Relaxed structures: amorphous Si90B10 oxynitride with 68% N

A learned potential made each cell by melting and quenching, and DFT then relaxed it at 0 K.

A cell of the glass, with its volume free (B4N40O18Si36), relaxed in r2SCAN+rVV10:
98
Lattice="10.436 0 0 0 10.436 0 0 0 10.436" pbc="T T T"
N 4.64 2.997 0.148
B 3.215 3.174 0.094
Si 4.616 9.519 0.207
O 8.968 0.466 0.374
N 5.39 5.712 0.435
Si 2.151 6.168 0.528
O 8.743 6.083 0.567
Si 5.001 1.458 0.78
Si 8.34 4.507 0.767
N 0.813 5.385 0.829
N 3.547 0.368 0.854
O 9.492 8.315 0.862
Si 1.936 0.994 0.952
N 9.627 3.214 1.018
N 2.245 2.79 1.194
B 8.734 7.249 1.315
Si 9.499 1.509 1.514
Si 0.697 3.907 1.488
Si 4.821 6.698 1.548
N 5.069 8.442 1.508
N 3.034 6.778 1.805
O 0.577 0.938 1.872
O 5.644 1.67 2.262
N 7.611 4.529 2.336
N 7.909 7.376 2.506
N 8.569 1.636 2.972
Si 2.587 2.998 2.956
N 5.409 6.258 3.146
Si 5.207 8.909 3.115
N 1.132 3.844 3.223
Si 7.147 6.015 3.205
O 2.659 1.428 3.349
Si 2.221 7.127 3.298
Si 8.043 3.243 3.403
N 4.097 3.661 3.375
N 1.186 8.318 3.444
B 7.82 8.505 3.48
Si 5.34 2.47 3.63
O 3.858 9.556 3.697
N 8.949 9.214 3.928
Si 4.411 5.215 4.057
N 6.524 8.981 4.072
Si 8.774 0.466 4.308
O 6.643 3.166 4.256
Si 3.494 0.538 4.437
O 9.101 3.964 4.363
N 2.937 6.08 4.415
Si 0.165 9.107 4.511
N 0.026 0.423 4.741
O 4.862 1.351 4.671
Si 0.229 4.1 4.7
O 7.486 6.212 4.801
N 7.499 0.633 5.447
O 0.327 5.487 5.585
N 4.776 5.049 5.731
N 2.56 0.624 5.813
N 0.57 2.896 5.808
Si 0.967 1.238 5.864
Si 6.367 9.703 6.013
Si 3.302 5.881 6.103
N 0.529 8.578 6.126
Si 7.338 6.642 6.389
N 4.554 9.78 6.493
N 6.233 7.942 6.629
B 3.234 10.249 6.799
Si 7.212 1.564 6.898
O 5.964 2.672 6.869
N 3.402 7.368 6.91
Si 5.7 4.279 6.958
O 8.681 7.326 7.008
N 2.322 4.931 7.147
N 7.206 5.112 7.181
Si 0.655 5.454 7.235
Si 1.878 8.106 7.179
Si 10.139 2.749 7.326
Si 4.752 8.321 7.43
N 0.532 1.274 7.543
N 8.448 2.558 7.509
Si 9.971 8.114 7.484
N 6.769 0.105 7.64
N 2.355 9.624 7.875
N 10.01 4.363 8.035
N 0.762 6.992 7.98
Si 8.24 4.154 8.195
N 4.846 4.607 8.406
Si 0.961 0.004 8.532
Si 3.192 4.879 8.595
N 10.063 9.34 8.737
N 4.968 8.791 9.097
Si 6.429 9.831 9.095
O 2.535 3.679 9.479
O 2.913 6.208 9.567
O 7.637 8.892 9.639
N 7.413 4.073 9.781
O 1.309 0.67 9.954
Si 5.659 4.402 9.953
Si 9.083 9.391 10.154
N 5.89 0.294 10.433

A cell of the glass, with its volume free (B4N40O18Si36), relaxed in r2SCAN+rVV10:
98
Lattice="10.3822 0 0 0 10.3822 0 0 0 10.3822" pbc="T T T"
N 0.339 1.931 0.288
N 8.954 6.291 0.486
Si 1.401 3.237 0.634
B 3.926 3.639 0.581
N 7.517 8.534 0.582
O 8.213 0.821 0.828
N 3.801 5.067 0.76
N 5.54 10.158 0.818
N 8.819 3.712 0.888
N 1.199 9.786 0.891
Si 9.222 2.053 1.079
O 4.922 2.889 1.092
Si 5.24 5.96 1.096
Si 1.482 8.164 1.24
N 3.226 0.807 1.303
Si 4.934 1.265 1.425
Si 6.112 8.799 1.647
B 2.498 10.009 1.624
O 6.204 5.033 2.015
N 5.012 7.429 1.979
O 1.783 3.44 2.21
Si 9.402 6.487 2.169
N 0.216 7.67 2.299
N 2.711 8.718 2.361
Si 9.088 3.833 2.646
O 5.915 1.477 2.681
O 9.474 2.251 2.697
N 10.258 5.093 2.886
N 7.998 6.795 3.183
Si 3.664 7.528 3.23
N 6.577 9.238 3.249
Si 1.5 4.575 3.362
Si 6.879 5.456 3.416
N 2.933 5.73 3.461
Si 6.402 0.447 3.793
N 7.862 4.118 3.793
Si 0.28 8.392 3.835
Si 7.697 8.233 4.091
N 9.191 9.082 4.234
O 7.819 0.964 4.348
N 5.606 5.859 4.484
Si 4.134 5.013 4.56
O 10.345 1.179 4.746
N 4.284 3.261 4.764
N 1.455 3.485 4.846
N 1.407 8.218 4.896
Si 9.075 0.217 4.997
O 5.353 0.777 4.963
N 4.067 7.986 4.978
B 8.058 3.726 5.173
Si 5.463 2.294 5.583
Si 0.203 2.554 5.611
Si 5.47 7.16 5.64
N 7.015 7.965 5.655
Si 2.888 3.41 5.767
N 6.925 3.287 5.879
N 9.366 3.728 5.901
Si 2.638 8.63 5.895
N 3.306 5.064 6.102
O 2.533 10.213 6.379
O 8.74 6.151 6.521
O 8.754 0.046 6.578
O 2.841 2.345 6.977
Si 9.697 4.962 7.079
Si 7.487 7.058 7.06
N 0.381 1.708 7.174
N 5.538 1.782 7.218
O 0.899 5.342 7.246
Si 2.417 5.972 7.189
N 5.858 6.415 7.216
Si 1.947 1.003 7.349
N 2.457 7.675 7.314
Si 6.866 2.868 7.532
Si 9.291 0.972 7.799
O 8.199 2.162 8.162
B 5.057 2.327 8.435
O 8.009 7.503 8.536
N 5.664 3.751 8.553
O 9.181 4.682 8.622
Si 5.288 5.473 8.579
N 3.441 5.843 8.685
Si 3.189 7.795 8.882
O 6.901 10.198 8.948
N 2.002 0.56 8.997
N 4.426 8.809 8.977
N 9.551 10.301 9.184
N 4.661 1.307 9.382
Si 5.336 10.07 9.47
Si 0.623 0.361 10.004
Si 3.109 1.356 10.017
N 6.087 6.209 9.984
Si 7.612 7.077 10.073
Si 8.04 9.994 10.096
N 2.854 3.024 10.175
Si 9.587 4.848 10.204
Si 2.462 5.633 10.18
N 2.113 7.317 10.265
N 0.946 4.78 10.375

A cell of the glass, with its volume free (B4N40O20Si37), relaxed in r2SCAN+rVV10:
101
Lattice="10.5426 0 0 0 10.5426 0 0 0 10.5426" pbc="T T T"
Si 9.535 10.171 0.037
O 2.597 10.417 0.052
Si 8.529 7.259 0.173
N 6.803 6.931 0.29
Si 9.965 4.806 0.432
N 4.83 1.33 0.471
Si 4.104 10.351 0.649
N 7.587 2.413 0.68
N 8.869 8.806 0.872
B 3.936 2.431 1.046
N 2.604 2.617 1.1
Si 5.653 7.951 1.103
N 9.966 0.767 1.243
N 10.336 3.384 1.224
B 3.135 6.581 1.219
N 9.485 6.207 1.296
Si 6.143 1.884 1.444
Si 9.085 2.304 1.571
N 5.051 3.239 1.809
O 2.171 5.883 1.869
N 4.379 7.011 1.895
Si 1.291 2.877 2.026
N 6.452 8.935 2.282
Si 8.192 8.985 2.477
N 4.045 10.165 2.463
Si 10.494 0.281 2.833
N 6.444 0.976 2.883
Si 9.476 6.372 3.034
B 5.02 3.345 3.116
N 8.55 2.559 3.21
N 0.881 1.626 3.263
O 1.115 9.538 3.33
Si 5.639 10.068 3.284
N 1.327 3.941 3.395
Si 1.804 5.507 3.387
N 8.939 10.284 3.358
N 8.454 7.65 3.457
Si 2.884 9.787 3.596
Si 4.248 6.959 3.692
Si 7.923 1.087 3.829
N 0.54 6.666 3.806
N 8.429 5.315 4.003
N 2.994 8.139 3.997
N 3.302 5.61 4.206
N 4.951 3.403 4.423
Si 1.319 8.044 4.416
Si 0.982 2.751 4.637
Si 8.54 3.677 4.555
Si 7.521 6.712 4.588
N 5.746 7.083 4.601
O 2.916 0.101 4.997
N 5.821 9.771 5.065
Si 3.652 4.283 5.175
N 10.032 3.382 5.329
N 7.735 1.219 5.419
O 0.714 1.125 5.748
N 2.402 3.255 5.746
N 7.333 3.749 5.914
Si 6.057 8.237 5.945
Si 5.72 3.274 5.982
N 1.29 8.725 6.045
Si 6.402 0.579 6.098
N 7.629 7.369 6.238
Si 1.791 10.43 6.174
O 5.305 1.777 6.463
N 4.686 4.557 6.571
O 1.009 5.248 6.597
Si 10.263 4.285 6.738
O 3.273 6.829 6.755
B 7.909 3.832 7.237
Si 1.932 3.976 7.274
N 8.904 4.97 7.336
Si 2.103 7.825 7.322
Si 0.376 1.504 7.386
O 5.376 8.526 7.405
O 6.871 0.125 7.619
O 9.484 0.882 7.582
Si 4.042 5.67 7.69
Si 8.197 6.501 7.678
N 1.68 0.458 7.813
N 0.546 3.113 7.79
Si 8.038 1.048 8.269
N 7.679 2.796 8.323
O 6.876 5.794 8.261
O 1.162 7.043 8.385
N 2.93 8.876 8.418
N 2.798 4.803 8.492
Si 4.519 8.326 8.834
N 4.701 6.598 8.976
O 8.828 7.242 9.06
Si 1.861 9.999 9.211
Si 1.84 5.953 9.408
O 8.352 0.312 9.694
Si 6.082 5.899 9.658
O 0.315 9.71 9.712
Si 7.448 3.485 9.892
O 6.029 4.309 10.035
O 0.636 5.141 10.009
O 8.627 4.575 10.084
N 4.907 8.988 10.427
O 2.721 6.835 10.474

A cell of the glass, with its volume free (B4N40O18Si36), relaxed in r2SCAN+rVV10:
98
Lattice="10.3708 0 0 0 10.3708 0 0 0 10.3708" pbc="T T T"
O 7.267 0.087 0.042
Si 2.205 9.295 0.028
N 10.083 5.838 0.15
Si 5.711 9.951 0.194
Si 0.524 1.617 0.314
O 5.699 3.333 0.417
N 0.506 3.33 0.535
Si 1.162 4.89 0.459
N 8.897 8.155 0.629
Si 8.639 9.866 0.634
N 2.086 0.975 0.708
N 8.249 3.683 0.765
N 2.993 8.72 1.332
Si 9.592 3.224 1.723
Si 6.764 3.505 1.659
N 5.65 9.315 1.767
N 9.937 1.564 1.874
B 2.486 1.334 2.074
N 1.663 5.119 2.125
O 6.517 5.056 2.174
Si 8.818 7.86 2.311
Si 4.028 9.474 2.375
N 8.514 9.682 2.448
N 3.687 0.776 2.629
N 6.83 2.375 2.884
O 9.625 4.348 2.942
Si 6.812 9.221 2.993
Si 9.767 0.455 3.11
N 1.965 2.252 3.132
N 10.159 7.155 3.094
N 7.327 7.548 3.103
Si 0.363 5.54 3.213
Si 2.145 3.965 3.333
Si 6.544 6.06 3.411
O 0.603 9.756 3.474
Si 3.584 1.945 3.875
N 3.738 3.701 3.881
N 4.919 6.241 3.939
Si 0.634 8.256 4.13
N 4.208 8.896 4.058
Si 7.249 1.452 4.182
O 2.093 7.578 4.327
N 6.481 10.23 4.328
N 9.031 1.215 4.357
Si 3.713 7.338 4.517
N 1.273 4.99 4.61
O 7.252 5.236 4.665
Si 4.457 4.851 4.859
O 4.298 1.192 5.146
Si 4.939 10.044 5.081
B 8.953 1.949 5.542
O 10.177 8.244 5.516
O 5.269 3.846 5.78
N 7.461 1.882 5.873
B 7.704 5.219 5.941
N 3.588 6.089 5.946
Si 1.816 5.488 6.192
N 9.873 2.811 6.288
O 8.436 6.263 6.436
O 2.001 1.329 6.487
O 4.745 9.368 6.579
Si 1.071 2.619 7.02
N 7.413 4.252 7.029
N 2.04 4.03 7.141
Si 0.015 8.12 7.135
N 1.196 6.774 7.239
Si 5.806 3.719 7.292
Si 7.062 1.229 7.41
N 6.148 7.196 7.477
N 0.291 9.8 7.541
O 6.992 9.97 7.49
Si 8.763 3.263 7.553
Si 4.626 6.335 7.558
Si 1.705 0.386 7.825
Si 5.8 8.889 7.751
Si 7.819 6.674 7.933
N 5.832 2.227 8.105
N 4.664 4.736 8.145
N 8.457 1.671 8.242
N 9.157 7.705 8.325
O 3.584 7.26 8.38
Si 9.78 0.638 8.502
N 0.772 1.746 8.56
Si 3.067 4.062 8.617
O 9.519 4.153 8.647
Si 2.056 6.814 8.784
N 2.741 10.241 9.03
N 3.388 2.587 9.347
O 7.646 5.788 9.316
O 5.481 8.912 9.328
N 2.265 5.278 9.569
Si 5.066 2.341 9.688
N 1.214 7.986 9.719
B 3.219 1.1 9.912
Si 9.938 7.434 9.889
Si 8.802 4.809 9.977
N 9.908 0.21 10.145
N 4.666 0.856 10.342

A cell of the glass, with its volume free (B4N40O18Si36), relaxed in r2SCAN+rVV10:
98
Lattice="10.1713 0 0 0 10.1713 0 0 0 10.1713" pbc="T T T"
Si 4.92 3.213 0.062
N 8.416 7.701 0.063
O 8.893 5.28 0.151
Si 3.791 0.413 0.359
Si 9.512 3.817 0.628
Si 3.491 5.942 0.641
B 8.923 6.476 0.761
Si 6.473 0.795 0.876
N 4.972 1.584 0.893
O 0.94 3.671 0.921
N 4.025 4.354 0.938
Si 1.476 2.155 1.238
N 6.199 9.083 1.306
O 0.127 1.196 1.411
O 2.071 6.108 1.373
Si 0.996 7.282 1.491
N 3.425 9.29 1.505
N 4.589 6.562 1.832
N 9.687 6.616 1.975
N 7.68 0.781 2.061
N 8.668 3.277 2.057
Si 4.722 8.215 2.09
Si 9.085 1.617 2.417
Si 4.436 4.966 2.606
B 2.428 9.314 2.676
N 2.034 2.251 2.843
O 5.433 3.695 2.86
N 1.375 8.36 2.851
Si 7.22 9.583 2.881
O 8.243 8.41 3.217
Si 8.911 6.9 3.439
Si 8.384 4.073 3.564
O 3.048 4.942 3.574
N 7.707 5.715 3.582
N 4.949 8.126 3.823
N 2.892 9.989 3.894
N 9.666 1.366 4.049
Si 2.982 1.547 4.108
Si 0.78 2.622 4.087
O 10.006 3.966 4.111
N 6.407 9.958 4.323
Si 5.551 3.427 4.482
N 4.586 1.946 4.646
N 7.283 3.203 4.614
N 5.152 5.359 4.674
Si 1.042 7.966 4.727
B 6.06 8.558 4.656
Si 3.623 8.695 4.8
N 9.891 6.842 4.864
Si 3.422 5.663 5.012
Si 6.69 6.053 5.037
N 2.653 7.305 5.104
O 1.912 2.243 5.202
Si 5.39 0.64 5.426
Si 9.645 0.475 5.543
N 6.749 7.709 5.573
N 0.677 9.372 5.692
N 4.322 9.557 6.102
O 8.316 9.767 6.065
N 7.703 5.324 6.194
Si 7.327 3.681 6.283
O 5.632 3.515 6.37
N 3.063 4.657 6.38
Si 9.291 5.94 6.394
N 10.125 4.509 6.797
Si 7.854 8.382 6.763
O 6.098 0.94 6.88
N 0.065 1.31 6.951
Si 1.573 4.703 7.278
N 8.045 2.78 7.43
Si 4.493 4.311 7.367
Si 0.796 9.921 7.382
O 2.805 1.142 7.481
N 9.01 7.32 7.479
Si 3.517 9.85 7.607
O 1.481 6.299 7.707
Si 9.885 2.893 7.769
N 5.262 5.691 7.778
N 2.164 8.925 7.946
O 6.925 8.888 8.233
Si 6.114 0.23 8.322
N 1.428 3.335 8.274
O 9.827 9.524 8.529
Si 2.673 2.313 8.639
N 4.168 3.155 8.651
Si 2.082 7.396 8.739
B 4.878 6.496 8.785
Si 9.594 7.999 9.02
N 4.568 9.988 8.98
Si 7.643 2.591 9.06
N 3.516 6.768 9.35
N 7.088 0.973 9.465
N 9.25 2.822 9.482
O 5.827 7.044 9.668
O 6.521 3.487 9.883
N 0.835 7.597 9.928
Si 6.854 8.15 9.978
N 2.458 1.456 10.164
